Relaxed structures: Sn(100) on Ga2O3(100) (β-gallia structure)

The metal film is strained to fit the substrate, and the learned potential PET-MAD placed it. DFT then relaxed the substrate's upper half and the film's two nearest planes, with the rest of the film rigid.

The strained film alone (48 Sn atoms), relaxed in r2SCAN+rVV10:
48
Lattice="3.0323 5.7942 0 -15.1613 11.5884 0 0 0 32.7019" pbc="T T F"
Sn -2.401 2.278 18.65
Sn -9.288 9.422 18.645
Sn 0.312 0.713 18.654
Sn 1.831 3.629 18.654
Sn -0.885 5.189 18.656
Sn -3.733 6.515 18.654
Sn -6.443 8.084 18.653
Sn -2.213 9.41 18.656
Sn -12.004 10.98 18.652
Sn -4.926 10.976 18.658
Sn -7.781 12.295 18.658
Sn -10.49 13.871 18.658
Sn 1.072 2.154 21.311
Sn -1.641 3.751 21.31
Sn -4.486 5.051 21.316
Sn 2.589 5.054 21.319
Sn -0.129 6.65 21.318
Sn -7.203 6.65 21.315
Sn -2.973 7.947 21.314
Sn -10.046 7.951 21.308
Sn -5.684 9.547 21.313
Sn -8.531 10.842 21.32
Sn -11.247 12.439 21.317
Sn -9.729 15.342 21.313
Sn 0.535 1.141 24.161
Sn -5.024 4.038 24.161
Sn 2.051 4.038 24.161
Sn -1.108 4.763 24.161
Sn -3.508 6.935 24.161
Sn -6.667 7.66 24.161
Sn 0.408 7.66 24.161
Sn -9.067 9.832 24.161
Sn -12.226 10.557 24.161
Sn -5.151 10.557 24.161
Sn -7.551 12.729 24.161
Sn -10.71 13.454 24.161
Sn 0.914 1.865 27.095
Sn -1.487 4.038 27.095
Sn -4.645 4.762 27.095
Sn 2.43 4.762 27.095
Sn -7.046 6.935 27.095
Sn 0.029 6.935 27.095
Sn -3.129 7.66 27.095
Sn -12.605 9.832 27.095
Sn -5.53 9.832 27.095
Sn -8.688 10.557 27.095
Sn -11.089 12.73 27.095
Sn -7.172 13.454 27.095

The substrate's slab alone (56 Ga and 84 O atoms), relaxed in r2SCAN+rVV10:
140
Lattice="3.0323 5.7942 0 -15.1613 11.5884 0 0 0 32.7019" pbc="T T F"
O -3.031 3.113 5.521
O 0.002 3.113 5.521
O -6.066 5.622 5.5
O -3.033 5.622 5.5
O -0.001 5.622 5.5
O -9.095 8.907 5.521
O -6.063 8.907 5.521
O -3.031 8.907 5.521
O -12.13 11.416 5.5
O -9.098 11.416 5.5
O -6.066 11.416 5.5
O -12.127 14.701 5.521
O -9.095 14.701 5.521
O -12.13 17.211 5.5
Ga -4.549 4.37 5.765
Ga -1.517 4.37 5.765
Ga 1.515 4.37 5.765
Ga -10.614 10.165 5.765
Ga -7.581 10.165 5.765
Ga -4.549 10.165 5.765
Ga -10.614 15.959 5.765
Ga 0.001 1.465 6.404
Ga -9.096 7.26 6.404
Ga -6.063 7.26 6.404
Ga -3.031 7.26 6.404
Ga 0.001 7.26 6.404
Ga -12.128 13.054 6.404
Ga -9.096 13.054 6.404
O -1.515 1.456 7.475
O -7.58 7.25 7.475
O -4.548 7.25 7.475
O -1.515 7.25 7.475
O -13.644 13.045 7.475
O -10.612 13.045 7.475
O -7.58 13.045 7.475
O -4.548 4.403 7.658
O -1.515 4.403 7.658
O 1.517 4.403 7.658
O -10.612 10.197 7.658
O -7.58 10.197 7.658
O -4.548 10.197 7.658
O -10.612 15.991 7.658
Ga -3.032 4.366 8.669
Ga 0.001 4.366 8.669
Ga -12.128 10.161 8.669
Ga -9.096 10.161 8.669
Ga -6.064 10.161 8.669
Ga -3.031 10.161 8.669
Ga -12.128 15.955 8.669
Ga -1.516 1.556 9.451
O -3.032 2.764 9.529
O 0 2.764 9.529
Ga -7.581 7.35 9.451
Ga -4.548 7.35 9.451
Ga -1.516 7.35 9.451
O -9.097 8.558 9.529
O -6.064 8.558 9.529
O -3.032 8.558 9.529
Ga -13.645 13.144 9.451
Ga -10.613 13.144 9.451
Ga -7.581 13.144 9.451
O -12.129 14.352 9.529
O -9.097 14.352 9.529
O 0 0.158 9.618
O -6.064 5.952 9.618
O -3.032 5.952 9.618
O 0 5.952 9.618
O -12.129 11.746 9.618
O -9.097 11.746 9.618
O -6.064 11.746 9.618
O -1.517 1.33 11.445
O -7.582 7.124 11.445
O -4.55 7.124 11.445
O -1.517 7.124 11.445
O -13.646 12.918 11.445
O -10.614 12.918 11.445
O -7.582 12.918 11.445
O -4.55 4.547 11.51
O -1.518 4.547 11.51
O 1.514 4.547 11.51
O -10.615 10.342 11.51
O -7.582 10.342 11.51
O -4.55 10.342 11.51
O -10.615 16.136 11.51
Ga -6.066 5.748 11.637
Ga -3.034 5.748 11.637
Ga -0.002 5.748 11.637
Ga -12.131 11.542 11.637
Ga -9.099 11.542 11.637
Ga -6.066 11.542 11.637
Ga -12.131 17.336 11.637
Ga -1.517 2.938 12.362
Ga 1.515 2.938 12.362
Ga -10.614 8.733 12.362
Ga -7.582 8.733 12.362
Ga -4.55 8.733 12.362
Ga -1.517 8.733 12.362
Ga -10.614 14.527 12.362
O -3.033 2.902 13.379
O -0.001 2.902 13.379
O -9.098 8.696 13.379
O -6.066 8.696 13.379
O -3.034 8.696 13.379
O -12.13 14.491 13.379
O -9.098 14.491 13.379
O -0.003 0.044 13.585
O -6.067 5.839 13.585
O -3.035 5.839 13.585
O -0.003 5.839 13.585
O -12.132 11.633 13.585
O -9.1 11.633 13.585
O -6.067 11.633 13.585
Ga -7.584 5.826 14.648
Ga -4.551 5.826 14.648
Ga -1.519 5.826 14.648
Ga 1.513 5.826 14.648
Ga -13.648 11.62 14.648
Ga -10.616 11.62 14.648
Ga -7.584 11.62 14.648
Ga -3.035 2.922 15.269
Ga -0.003 2.922 15.269
Ga -9.099 8.716 15.269
Ga -6.067 8.716 15.269
Ga -3.035 8.716 15.269
Ga -12.131 14.51 15.269
Ga -9.099 14.51 15.269
O -1.519 1.671 15.533
O -4.551 4.178 15.514
O -1.519 4.178 15.514
O 1.514 4.178 15.514
O -7.583 7.466 15.533
O -4.551 7.466 15.533
O -1.519 7.466 15.533
O -10.615 9.972 15.514
O -7.583 9.972 15.514
O -4.551 9.972 15.514
O -13.648 13.26 15.533
O -10.615 13.26 15.533
O -7.583 13.26 15.533
O -10.615 15.766 15.514

The strained film alone (48 Sn atoms), relaxed in r2SCAN+rVV10:
48
Lattice="3.0323 5.7942 0 -15.1613 11.5884 0 0 0 32.7019" pbc="T T F"
Sn 0.342 0.774 18.202
Sn -2.432 2.232 18.207
Sn 1.858 3.671 18.202
Sn -0.916 5.129 18.207
Sn -3.701 6.568 18.202
Sn -6.475 8.026 18.207
Sn -9.261 9.465 18.202
Sn -2.185 9.465 18.202
Sn -12.034 10.923 18.207
Sn -4.959 10.923 18.207
Sn -7.744 12.363 18.202
Sn -10.518 13.82 18.207
Sn 1.059 2.129 20.851
Sn -1.624 3.762 20.856
Sn -4.5 5.026 20.851
Sn 2.575 5.026 20.851
Sn -7.184 6.66 20.856
Sn -0.108 6.66 20.856
Sn -10.059 7.923 20.851
Sn -2.984 7.923 20.851
Sn -5.667 9.557 20.856
Sn -8.543 10.82 20.851
Sn -11.227 12.454 20.856
Sn -9.71 15.351 20.856
Sn 0.537 1.138 23.719
Sn -5.022 4.035 23.719
Sn 2.053 4.035 23.719
Sn -1.105 4.759 23.719
Sn -3.506 6.932 23.719
Sn -6.664 7.656 23.719
Sn 0.411 7.656 23.719
Sn -9.065 9.829 23.719
Sn -12.224 10.553 23.719
Sn -5.148 10.553 23.719
Sn -7.549 12.726 23.719
Sn -10.707 13.45 23.719
Sn 0.916 1.862 26.652
Sn -1.484 4.035 26.652
Sn -4.643 4.759 26.652
Sn 2.432 4.759 26.652
Sn -7.043 6.932 26.652
Sn 0.032 6.932 26.652
Sn -3.127 7.656 26.652
Sn -12.602 9.829 26.652
Sn -5.527 9.829 26.652
Sn -8.686 10.553 26.652
Sn -11.086 12.726 26.652
Sn -7.17 13.45 26.652
